Relaxed crystal structures

Cs2(N3)I (I4/mmm), relaxed in r2SCAN+rVV10:
{"group": "I4/mmm", "cell": {"a": 5.847, "c": 10.321}, "sites": [["Cs", "4d", 0, 0.5, 0.25], ["I", "2b", 0, 0, 0.5], ["N", "2a", 0, 0, 0], ["N", "4e", 0, 0, 0.114]]}

Cs2(N3)Br (I4/mmm), relaxed in r2SCAN+rVV10:
{"group": "I4/mmm", "cell": {"a": 5.766, "c": 9.925}, "sites": [["Cs", "4d", 0, 0.5, 0.25], ["Br", "2b", 0, 0, 0.5], ["N", "2a", 0, 0, 0], ["N", "4e", 0, 0, 0.1185]]}

Cs2(N3)I (P4/mbm), relaxed in r2SCAN+rVV10:
{"group": "P4/mbm", "cell": {"a": 6.471, "c": 8.374}, "sites": [["Cs", "4e", 0, 0, 0.2606], ["N", "2c", 0, 0.5, 0.5], ["N", "4h", 0.1287, 0.6287, 0.5], ["I", "2d", 0, 0.5, 0]]}

Cs2AuN3 (P4/mbm), relaxed in r2SCAN+rVV10:
{"group": "P4/mbm", "cell": {"a": 6.206, "c": 8.209}, "sites": [["Cs", "4e", 0, 0, 0.2466], ["N", "2c", 0, 0.5, 0.5], ["N", "4h", 0.1341, 0.6341, 0.5], ["Au", "2d", 0, 0.5, 0]]}

GaAlN2 (F-43m), relaxed in r2SCAN:
{"group": "F-43m", "cell": {"a": 8.868}, "sites": [["Ga", "16e", 0.1253, 0.1253, 0.1253], ["Al", "16e", 0.6248, 0.6248, 0.6248], ["N", "4a", 0, 0, 0], ["N", "4b", 0.5, 0.5, 0.5], ["N", "24g", 0.9948, 0.25, 0.25]]}

Ga3AlN4 (Cmc21), relaxed in r2SCAN+rVV10:
{"group": "Cmc2_1", "cell": {"a": 6.315, "b": 10.934, "c": 5.128}, "sites": [["Al", "4a", 0, 0.0825, 0], ["Ga", "4a", 0, 0.5837, 0.0004], ["Ga", "8b", 0.2517, 0.3337, 0.0006], ["N", "4a", 0, 0.0796, 0.3699], ["N", "4a", 0, 0.5836, 0.3792], ["N", "8b", 0.2558, 0.3349, 0.3813]]}

Ga2AlN3 (Cmc21), relaxed in r2SCAN+rVV10:
{"group": "Cmc2_1", "cell": {"a": 3.152, "b": 16.361, "c": 5.114}, "sites": [["Al", "4a", 0, 0.0551, 0], ["Ga", "4a", 0, 0.3906, 0.0013], ["Ga", "4a", 0, 0.7212, 0.0025], ["N", "4a", 0, 0.0529, 0.3708], ["N", "4a", 0, 0.3919, 0.3845], ["N", "4a", 0, 0.7218, 0.3821]]}
